Relaxed structures: Pbam Bi2Al4O9(001) on P213 ZrOS(100)

1 cell of Bi2Al4O9(001) on 2 of ZrOS(100), with [010] along [011]; the film is strained by +4.9% and −0.4% in the plane and −0.9% along its normal. The learned potential PET-MAD placed the film on the substrate, for up to three pairs of terminations. DFT then relaxed up to 6 Å on each side of the interface, with the rest of the substrate held and the rest of the film rigid, and the same atoms of each slab alone.

The interface (32 Al, 16 Bi, 100 O, 28 S and 28 Zr atoms), relaxed in r2SCAN+rVV10:
204
Lattice="5.708 5.708 0 -5.708 5.708 0 0 0 56" pbc="T T F"
O -4.871 6.284 6.843
O 0.837 6.284 6.843
S -2.281 5.129 6.941
S 3.427 5.129 6.941
Zr -0.854 1.415 7.011
Zr -0.854 7.123 7.011
S 0.43 3.29 7.948
S 0.43 8.998 7.948
O -2.413 8.038 7.992
O 3.295 8.038 7.992
Zr -3.823 6.669 8.482
Zr 1.885 6.669 8.482
Zr -1.813 3.849 9.256
Zr -1.813 9.557 9.256
S -0.495 0.503 9.706
S -0.495 6.211 9.706
O -3.371 5.128 9.781
O 2.337 5.128 9.781
S -3.315 8.073 10.802
S 2.393 8.073 10.802
O -0.539 3.416 10.851
O -0.539 9.124 10.851
Zr -4.658 4.66 11.319
Zr 1.05 4.66 11.319
Zr -1.022 1.832 12.108
Zr -1.022 7.54 12.108
O 0.54 0.54 12.59
O 0.54 6.248 12.59
S -2.381 5.235 12.657
S 3.327 5.235 12.657
S 0.473 3.327 13.603
S 0.473 9.035 13.603
O -2.314 2.314 13.67
O -2.314 8.022 13.67
Zr -3.876 6.73 14.152
Zr 1.832 6.73 14.152
Zr -1.832 3.876 14.962
Zr 3.876 3.876 14.962
O -3.394 5.168 15.444
O 2.314 5.168 15.444
S -0.473 0.473 15.511
S -0.473 6.181 15.511
S 2.381 2.381 16.457
O -0.54 3.394 16.524
S 2.381 8.089 16.457
O -0.54 9.102 16.524
Zr -4.686 4.686 17.006
Zr 1.022 4.686 17.006
Zr -1.022 1.832 17.816
Zr -1.022 7.54 17.816
O 0.54 0.54 18.298
O 0.54 6.248 18.298
S -2.381 5.235 18.365
S 3.327 5.235 18.365
S 0.473 3.327 19.311
S 0.473 9.035 19.311
O -2.314 2.314 19.378
O -2.314 8.022 19.378
Zr -3.876 6.73 19.86
Zr 1.832 6.73 19.86
Zr -1.828 3.879 20.678
Zr -1.805 9.571 20.675
O 2.319 5.152 21.106
S -0.465 0.468 21.192
O -3.373 5.173 21.194
S -0.497 6.181 21.174
S 2.365 2.379 22.192
S 2.392 8.069 22.19
O -0.525 9.106 22.232
O -0.552 3.423 22.28
Zr 1.026 4.707 22.636
Zr -4.696 4.703 22.738
Zr -0.949 1.773 23.486
Zr -1.108 7.606 23.616
O 0.393 6.212 23.899
S 3.34 5.12 24.007
O -5.105 6.307 24.014
S -2.436 5.276 24.278
S 0.65 9.035 24.921
O -2.066 2.112 25.112
S 0.563 3.448 25.166
Zr 1.88 6.809 25.165
O -2.127 7.896 25.324
Zr -3.88 7.001 25.732
Bi -1.7 3.944 26.418
O -5.216 5.761 26.709
O 1.143 6.446 26.824
Bi -1.054 9.93 26.904
O -3.731 7.395 27.814
O -0.623 4.986 28.045
O 4.1 6.165 28.03
O 0.378 8.733 28.083
Al 0.186 0.972 28.257
Al 0.164 6.732 28.253
Al -2.808 7.914 29.322
O -0.19 2.36 29.406
O 3.053 3.955 29.368
Al 3.026 5.722 29.387
Al -1.014 3.973 29.481
O 1.397 6.475 29.547
O -1.199 7.108 29.459
Al 1.208 9.545 29.457
O -2.754 3.788 29.57
O -5.161 5.503 29.562
Al 0.109 1.113 30.843
O 3.92 6.339 30.833
O -3.696 7.332 30.796
O -0.364 4.89 30.866
Al 0.081 6.809 30.856
O 0.559 8.689 30.887
Bi -2.864 5.956 32.233
Bi 3.032 7.696 32.244
O -0.285 2.294 32.267
Bi 0.999 4.057 32.297
O -5.223 5.648 32.294
O 1.265 6.421 32.303
O -1.092 7.203 32.29
Bi -0.797 9.582 32.27
Al 0.091 1.107 33.742
O -0.374 4.908 33.697
O 3.889 6.345 33.692
Al 0.084 6.82 33.748
O -3.707 7.306 33.69
O 0.554 8.728 33.697
O -0.221 2.38 35.09
O -2.765 3.957 35.095
Al -1.007 3.989 35.092
O 2.943 3.973 35.091
O -5.314 5.541 35.09
Al 2.966 5.728 35.092
O 1.366 6.532 35.095
O -1.198 7.112 35.093
Al -2.792 7.926 35.093
Al 1.185 9.646 35.093
Al 0.092 1.107 36.439
Al 0.083 6.82 36.441
O -0.374 4.907 36.488
O 3.89 6.344 36.492
O -3.708 7.303 36.495
O 0.55 8.73 36.488
O -0.31 2.283 37.904
Bi 0.981 4.038 37.907
O -5.226 5.636 37.904
Bi -2.854 5.929 37.908
O 1.253 6.432 37.908
O -1.085 7.205 37.909
Bi 3.024 7.709 37.905
Bi -0.811 9.594 37.908
O -0.374 4.908 39.325
O 3.889 6.345 39.32
O -3.707 7.306 39.318
O 0.554 8.728 39.325
Al 0.091 1.107 39.37
Al 0.084 6.82 39.376
O -0.221 2.38 40.719
O -2.765 3.957 40.723
Al -1.007 3.989 40.72
O 2.943 3.973 40.719
O -5.314 5.541 40.719
Al 2.966 5.728 40.72
O 1.366 6.532 40.723
O -1.198 7.112 40.722
Al -2.792 7.926 40.721
Al 1.185 9.646 40.721
Al 0.092 1.107 42.068
O -0.374 4.907 42.116
O 3.89 6.344 42.12
Al 0.083 6.82 42.069
O -3.708 7.303 42.123
O 0.55 8.73 42.116
O -0.31 2.283 43.533
Bi 0.981 4.038 43.535
O -5.226 5.636 43.533
Bi -2.854 5.929 43.536
O 1.253 6.432 43.536
O -1.085 7.205 43.537
Bi 3.024 7.709 43.534
Bi -0.811 9.594 43.537
O -0.435 4.93 44.898
O 3.912 6.291 44.895
Al 0.082 1.097 44.981
Al 0.075 6.814 44.981
O -3.697 7.22 45.018
O 0.485 8.747 45.018
O -0.362 2.409 46.216
O 3.033 3.924 46.223
O -2.808 4.059 46.229
O 1.386 6.372 46.218
Al -1.076 4.034 46.293
Al 3.01 5.656 46.292
Al -2.78 7.897 46.427
Al 1.164 9.66 46.426
O -5.365 5.574 46.496
O -1.16 7.072 46.497
Al -0.118 1.27 47.608
Al 0.245 6.616 47.609
O -0.287 4.767 47.731
O 3.743 6.445 47.73
O 1.77 1.953 47.772
O 0.926 8.501 47.771
Bi 1.067 3.624 48.965
Bi 2.603 7.803 48.959
O -0.393 2.176 49.14
O 1.157 6.343 49.139

The strained slab of Pbam Bi2Al4O9(001) alone (32 Al, 16 Bi and 72 O atoms), relaxed in r2SCAN+rVV10:
120
Lattice="5.708 5.708 0 -5.708 5.708 0 0 0 35.84" pbc="T T F"
O -5.106 5.732 6.691
O -0.971 7.307 6.691
Bi -2.407 5.827 6.879
Bi -0.877 10.004 6.881
O -0.717 5.137 8.046
O 4.141 5.989 8.045
O -3.546 7.188 8.104
O 0.485 8.866 8.107
Al 0.316 0.949 8.219
Al -0.047 7.02 8.219
O -0.143 2.358 9.319
O 1.362 6.561 9.319
Al -0.955 3.982 9.402
Al 2.986 5.75 9.4
Al -2.807 7.984 9.532
Al 1.28 9.605 9.534
O -2.696 3.898 9.597
O 2.903 4.008 9.592
O -5.158 5.518 9.613
O -1.187 7.255 9.614
Al 0.096 1.129 10.842
O -0.263 4.889 10.802
O 3.892 6.442 10.8
Al 0.133 6.8 10.844
O -3.72 7.353 10.924
O 0.65 8.691 10.927
O -0.286 2.304 12.271
Bi 1.033 4.049 12.295
O -5.229 5.648 12.307
Bi -2.843 5.945 12.28
O 1.307 6.418 12.274
O -1.055 7.182 12.307
Bi 3.054 7.734 12.297
Bi -0.765 9.57 12.276
O -0.355 4.902 13.708
O 3.908 6.339 13.703
O -3.688 7.3 13.701
O 0.573 8.722 13.708
Al 0.11 1.101 13.753
Al 0.103 6.813 13.759
O -0.202 2.374 15.102
O -2.745 3.951 15.106
Al -0.988 3.983 15.103
O 2.962 3.967 15.102
O -5.295 5.535 15.102
Al 2.985 5.722 15.103
O 1.385 6.525 15.106
O -1.179 7.106 15.105
Al -2.773 7.92 15.104
Al 1.204 9.64 15.104
Al 0.111 1.1 16.451
O -0.355 4.901 16.499
O 3.909 6.338 16.503
Al 0.102 6.814 16.452
O -3.689 7.297 16.506
O 0.569 8.724 16.499
O -0.291 2.277 17.916
Bi 1 4.032 17.918
O -5.207 5.63 17.916
Bi -2.835 5.923 17.919
O 1.272 6.426 17.919
O -1.066 7.198 17.92
Bi 3.043 7.703 17.917
Bi -0.792 9.588 17.92
O -0.355 4.902 19.336
O 3.908 6.339 19.331
O -3.688 7.3 19.329
O 0.573 8.722 19.336
Al 0.11 1.101 19.381
Al 0.103 6.813 19.387
O -0.202 2.374 20.73
O -2.745 3.951 20.735
Al -0.988 3.983 20.732
O 2.962 3.967 20.73
O -5.295 5.535 20.73
Al 2.985 5.722 20.732
O 1.385 6.525 20.734
O -1.179 7.106 20.733
Al -2.773 7.92 20.732
Al 1.204 9.64 20.732
Al 0.111 1.1 22.079
O -0.355 4.901 22.128
O 3.909 6.338 22.132
Al 0.102 6.814 22.08
O -3.689 7.297 22.134
O 0.569 8.724 22.127
O -0.291 2.277 23.544
Bi 1 4.032 23.547
O -5.207 5.63 23.544
Bi -2.835 5.923 23.547
O 1.272 6.426 23.547
O -1.066 7.198 23.548
Bi 3.043 7.703 23.545
Bi -0.792 9.588 23.548
O -0.416 4.924 24.909
O 3.931 6.285 24.906
Al 0.101 1.091 24.992
Al 0.094 6.808 24.992
O -3.678 7.214 25.03
O 0.504 8.74 25.029
O -0.343 2.402 26.227
O 3.052 3.918 26.234
O -2.789 4.053 26.24
O 1.405 6.366 26.229
Al -1.057 4.028 26.304
Al 3.029 5.65 26.303
Al -2.761 7.891 26.438
Al 1.183 9.654 26.437
O -5.346 5.568 26.508
O -1.141 7.066 26.508
Al -0.099 1.263 27.619
Al 0.264 6.61 27.62
O -0.268 4.761 27.743
O 3.762 6.439 27.741
O 1.789 1.947 27.783
O 0.945 8.495 27.782
Bi 1.086 3.618 28.977
Bi 2.622 7.797 28.971
O -0.374 2.17 29.151
O 1.176 6.336 29.151

The interface (32 Al, 16 Bi, 100 O, 28 S and 28 Zr atoms), relaxed in r2SCAN+rVV10:
204
Lattice="5.708 5.708 0 -5.708 5.708 0 0 0 56" pbc="T T F"
S -3.13 8.063 6.535
S 2.578 8.063 6.535
O -0.296 3.293 6.693
O -0.296 9.001 6.693
Zr 1.189 4.28 7.378
Zr 1.189 9.988 7.378
Zr -1.046 1.896 7.926
Zr -1.046 7.604 7.926
O -5.16 6.179 8.197
O 0.548 6.179 8.197
S -2.275 5.222 8.448
S 3.433 5.222 8.448
O -2.269 2.306 9.546
S 0.511 3.268 9.537
O -2.269 8.014 9.546
S 0.511 8.976 9.537
Zr -3.879 6.698 9.832
Zr 1.829 6.698 9.832
Zr -1.859 3.899 10.809
Zr 3.849 3.899 10.809
O -3.409 5.192 11.213
O 2.299 5.192 11.213
S -0.448 0.463 11.287
S -0.448 6.171 11.287
S 2.381 2.381 12.255
O -0.54 3.394 12.322
S 2.381 8.089 12.255
O -0.54 9.102 12.322
Zr -4.686 4.686 12.804
Zr 1.022 4.686 12.804
Zr -1.022 1.832 13.614
Zr -1.022 7.54 13.614
O 0.54 0.54 14.096
O 0.54 6.248 14.096
S -2.381 5.235 14.163
S 3.327 5.235 14.163
S 0.473 3.327 15.109
S 0.473 9.035 15.109
O -2.314 2.314 15.176
O -2.314 8.022 15.176
Zr -3.876 6.73 15.659
Zr 1.832 6.73 15.659
Zr -1.832 3.876 16.468
Zr 3.876 3.876 16.468
S -0.473 0.473 17.017
O -3.394 5.168 16.95
O 2.314 5.168 16.95
S -0.473 6.181 17.017
S 2.381 2.381 17.963
O -0.54 3.394 18.03
S 2.381 8.089 17.963
O -0.54 9.102 18.03
Zr -4.686 4.686 18.512
Zr 1.022 4.686 18.512
Zr -1.022 1.832 19.322
Zr -1.022 7.54 19.322
O 0.54 0.54 19.804
O 0.54 6.248 19.804
S -2.381 5.235 19.871
S 3.327 5.235 19.871
S 0.466 3.326 20.833
S 0.468 9.029 20.832
O -2.309 2.319 20.924
O -2.313 8.037 20.899
Zr -3.862 6.738 21.338
Zr 1.829 6.732 21.345
Zr -1.793 3.85 22.248
Zr -1.821 9.553 22.247
O -3.355 5.16 22.6
O 2.316 5.168 22.607
S 5.236 6.147 22.613
S -0.502 6.181 22.657
S 2.286 2.358 23.703
S 2.272 8.076 23.738
O -0.596 3.363 23.902
O -0.578 9.082 23.866
Zr -4.676 4.713 24.094
Zr 1.002 4.714 24.139
Zr -1.242 1.599 24.974
Zr -1.193 7.393 25.066
O 0.11 0.182 25.482
O 0.227 6.035 25.475
S 2.992 5.089 25.675
S -2.732 5.357 25.753
O -1.249 2.259 26.732
O -0.505 8.295 26.716
Bi 1.45 6.77 27.31
Bi -4.997 5.318 27.539
O 0.736 1.592 28.341
O 4.4 4.419 28.422
O -0.416 6.404 28.387
Al -1.237 2.445 28.489
Al -1 8.287 28.49
O 2.651 8.572 28.45
O 1.807 5.372 29.583
O -0.706 3.699 29.707
Al 3.573 5.24 29.73
Al 0.022 5.334 29.716
O -2.315 7.873 29.714
O 4.277 6.884 29.824
Al -3.917 7.085 29.768
O -3.881 5.306 29.915
O 0.25 8.519 29.864
Al 1.883 9.241 29.862
Al -1.014 2.444 31.141
Al -1.053 8.133 31.142
O 0.888 2.034 31.16
O 4.106 4.345 31.209
O -0.599 6.211 31.159
O -2.907 2.955 31.263
Bi 1.74 3.339 32.638
O -0.635 3.619 32.601
Bi -1.934 5.365 32.613
O 4.301 6.972 32.61
Bi 1.921 7.266 32.614
O -2.22 7.75 32.596
O 0.135 8.517 32.606
Bi -0.173 10.895 32.568
O 0.881 1.955 34.021
O 4.217 4.338 34.026
O -0.564 6.226 34.026
O 2.769 8.624 34.019
Al -1.029 2.425 34.071
Al -1.022 8.137 34.077
O -0.717 3.698 35.42
O -3.881 5.291 35.42
Al 0.07 5.307 35.421
O 1.827 5.275 35.424
Al 3.585 5.256 35.422
O 4.377 6.859 35.42
Al -3.904 7.046 35.421
O -2.304 7.849 35.424
O 0.261 8.43 35.423
Al 1.854 9.244 35.422
O 0.88 1.954 36.822
Al -1.03 2.424 36.768
O 4.221 4.34 36.817
O -0.563 6.225 36.817
Al -1.02 8.138 36.77
O 2.77 8.621 36.824
Bi 1.746 3.319 38.235
O -0.627 3.601 38.234
Bi -1.918 5.356 38.236
O 4.288 6.954 38.234
Bi 1.916 7.247 38.237
O -2.19 7.75 38.237
O 0.148 8.523 38.238
Bi -0.127 10.912 38.238
O 0.881 1.955 39.65
O 2.769 8.624 39.648
Al -1.029 2.425 39.699
O 4.217 4.338 39.654
O -0.564 6.226 39.654
Al -1.022 8.137 39.705
O -0.717 3.698 41.048
O -3.881 5.291 41.048
Al 0.07 5.307 41.05
Al 3.585 5.256 41.05
O 4.377 6.859 41.048
Al -3.904 7.046 41.05
O 1.827 5.275 41.053
O -2.304 7.849 41.052
O 0.261 8.43 41.051
Al 1.854 9.244 41.05
O 0.88 1.954 42.45
Al -1.03 2.424 42.397
O 4.221 4.34 42.445
O -0.563 6.225 42.446
Al -1.02 8.138 42.398
O 2.77 8.621 42.452
Bi 1.746 3.319 43.863
O -0.627 3.601 43.862
Bi -1.918 5.356 43.865
O 4.288 6.954 43.862
Bi 1.916 7.247 43.865
O -2.19 7.75 43.865
O 0.148 8.523 43.866
Bi -0.127 10.912 43.866
O 0.858 1.901 45.224
O -0.503 6.248 45.227
Al -1.02 2.415 45.31
O 4.285 4.357 45.347
Al -1.013 8.132 45.31
O 2.76 8.538 45.348
O -0.576 3.727 46.545
O -2.324 7.69 46.547
O -3.971 5.242 46.552
Al 0.139 5.352 46.622
O 1.87 5.377 46.558
Al -3.947 6.974 46.621
Al 3.607 5.27 46.755
O 4.427 6.892 46.826
O 0.222 8.39 46.826
Al 1.842 9.215 46.756
Al -0.82 2.587 47.937
Al -1.183 7.934 47.938
O 1.028 2.055 48.059
O -2.707 3.271 48.101
O 3.844 4.111 48.1
O -0.65 6.085 48.06
Bi 2.167 3.413 49.289
Bi -2.005 4.942 49.295
O -0.545 3.494 49.469
O -2.095 7.66 49.469

The interface (32 Al, 16 Bi, 100 O, 28 S and 28 Zr atoms), relaxed in r2SCAN+rVV10:
204
Lattice="5.708 5.708 0 -5.708 5.708 0 0 0 57.6" pbc="T T F"
S -0.158 0.614 6.884
S -0.158 6.322 6.884
O -0.412 3.346 7.902
O -0.412 9.054 7.902
Zr 0.767 4.808 8.435
Zr 0.767 10.515 8.435
Zr -0.911 1.88 9.062
Zr -0.911 7.588 9.062
S -2.48 5.301 9.415
S 3.228 5.301 9.415
O 0.475 0.588 9.791
O 0.475 6.296 9.791
O -2.372 2.386 10.534
O -2.372 8.094 10.534
S 0.463 3.357 10.695
S 0.463 9.065 10.695
Zr -3.829 6.763 11.187
Zr 1.879 6.763 11.187
Zr -1.824 3.859 11.928
Zr -1.824 9.567 11.928
O -3.378 5.158 12.411
O 2.33 5.158 12.411
S -0.499 6.185 12.528
S 5.209 6.185 12.528
S 2.381 2.381 13.444
S 2.381 8.089 13.444
O -0.54 3.394 13.511
O -0.54 9.102 13.511
Zr -4.686 4.686 13.994
Zr 1.022 4.686 13.994
Zr -1.022 1.832 14.803
Zr -1.022 7.54 14.803
O 0.54 0.54 15.285
O 0.54 6.248 15.285
S -2.381 5.235 15.352
S 3.327 5.235 15.352
S 0.473 3.327 16.298
S 0.473 9.035 16.298
O -2.314 2.314 16.365
O -2.314 8.022 16.365
Zr -3.876 6.73 16.848
Zr 1.832 6.73 16.848
Zr -1.832 3.876 17.657
Zr 3.876 3.876 17.657
O -3.394 5.168 18.139
O 2.314 5.168 18.139
S -0.473 0.473 18.206
S -0.473 6.181 18.206
S 2.381 2.381 19.152
O -0.54 3.394 19.219
S 2.381 8.089 19.152
O -0.54 9.102 19.219
Zr -4.686 4.686 19.702
Zr 1.022 4.686 19.702
Zr -1.022 1.832 20.511
Zr -1.022 7.54 20.511
O 0.54 0.54 20.993
O 0.54 6.248 20.993
S -2.381 5.235 21.061
S 3.327 5.235 21.061
S 0.47 3.346 22.031
O 3.36 8.018 22.038
S 0.482 9.031 22.021
O -2.323 8.036 22.053
Zr 1.834 6.683 22.583
Zr -3.878 6.76 22.556
Zr -1.896 3.868 23.315
Zr -1.822 9.568 23.371
S -0.512 0.552 23.814
O 2.381 5.147 23.914
O -3.341 5.226 23.866
S -0.45 6.172 23.912
O -0.754 3.433 24.942
S -3.232 8.016 24.924
S 2.298 8.074 24.852
O -0.586 9.218 25.002
Zr 0.964 4.412 25.297
Zr -4.75 4.757 25.289
Zr -0.3 7.515 26.247
Zr -1.066 1.821 26.348
O 0.941 5.979 26.544
O 0.135 0.28 26.633
S 1.251 9.176 27.532
S 0.651 3.14 27.556
O 3.651 6.977 27.959
O -1.166 7.263 27.975
Bi -0.957 10.359 28.315
Bi 0.751 5.555 28.892
O -0.236 0.421 29.634
O -1.256 5.317 29.638
Al -1.866 7.183 29.713
O -2.296 8.997 29.669
Al 3.583 7.093 29.762
O 1.775 7.431 29.776
O -3.218 6.731 30.917
O -1.626 2.601 30.983
Al -0.916 4.222 31.01
O 0.89 4.258 30.977
Al -4.822 5.896 31.007
Al 2.676 4.095 31.054
O 3.352 5.749 31.059
O -0.661 7.42 31.104
Al 0.962 8.175 31.135
O 0.989 9.897 31.378
O -0.033 0.922 32.381
O -1.534 5.101 32.42
Al -1.974 7.004 32.383
Al 3.769 7.011 32.408
O 1.879 7.502 32.516
O -2.486 8.908 32.483
O -3.147 6.617 33.838
Bi 0.809 2.202 33.876
O -1.563 2.486 33.851
Bi -2.884 4.234 33.862
O 3.39 5.824 33.859
Bi 0.994 6.124 33.87
O -0.784 7.381 33.856
Bi -1.056 9.759 33.854
O -0.043 0.819 35.27
O -1.488 5.09 35.274
Al -1.947 7.002 35.325
Al 3.754 6.997 35.319
O 1.845 7.488 35.268
O -2.416 8.911 35.274
O -1.641 2.562 36.668
O 0.902 4.14 36.673
Al 2.661 4.12 36.67
Al -0.855 4.172 36.67
O 3.452 5.724 36.668
Al -4.828 5.91 36.67
O -3.229 6.714 36.672
O -0.664 7.294 36.671
Al 0.929 8.108 36.671
O 0.903 9.864 36.668
Al -1.945 7.002 38.018
Al 3.754 6.997 38.017
O -0.044 0.819 38.07
O -1.488 5.09 38.066
O 1.846 7.486 38.072
O -2.412 8.912 38.066
Bi 0.822 2.184 39.483
O -1.552 2.465 39.482
Bi -2.843 4.221 39.485
O 3.364 5.818 39.482
Bi 0.991 6.112 39.485
O -3.115 6.615 39.485
O -0.777 7.387 39.486
Bi -1.051 9.776 39.486
O -0.043 0.819 40.898
O -1.488 5.09 40.902
Al 3.754 6.997 40.947
O 1.845 7.488 40.896
O -2.416 8.911 40.902
Al -1.947 7.002 40.953
O -1.641 2.562 42.296
O 0.902 4.14 42.301
Al 2.661 4.12 42.298
Al -0.855 4.172 42.298
O 3.452 5.724 42.296
Al -4.828 5.91 42.298
O -3.229 6.714 42.301
O -0.664 7.294 42.299
Al 0.929 8.108 42.299
O 0.903 9.864 42.297
Al -1.945 7.002 43.646
Al 3.754 6.997 43.645
O -0.044 0.819 43.698
O -1.488 5.09 43.694
O 1.846 7.486 43.701
O -2.412 8.912 43.694
Bi 0.822 2.184 45.111
O -1.552 2.465 45.11
Bi -2.843 4.221 45.113
O 3.364 5.818 45.11
Bi 0.991 6.112 45.113
O -3.115 6.615 45.114
O -0.777 7.387 45.114
Bi -1.051 9.776 45.114
O -0.066 0.765 46.473
O -1.427 5.113 46.476
Al -1.937 6.997 46.559
Al 3.763 6.987 46.559
O 1.835 7.402 46.596
O -2.348 8.929 46.596
O -1.501 2.591 47.793
O 0.946 4.241 47.806
O -3.248 6.554 47.795
O 0.812 9.815 47.801
Al -0.786 4.216 47.871
Al -4.872 5.838 47.869
Al 2.682 4.134 48.003
Al 0.918 8.079 48.005
O 3.503 5.756 48.074
O -0.702 7.255 48.074
Al -2.107 6.798 49.186
Al 3.963 7.16 49.186
O 0.103 0.919 49.307
O 2.919 2.976 49.349
O -1.575 4.949 49.309
O 2.076 7.843 49.35
Bi 1.242 2.277 50.537
Bi -2.929 3.807 50.543
O -1.47 2.358 50.718
O -3.019 6.525 50.717
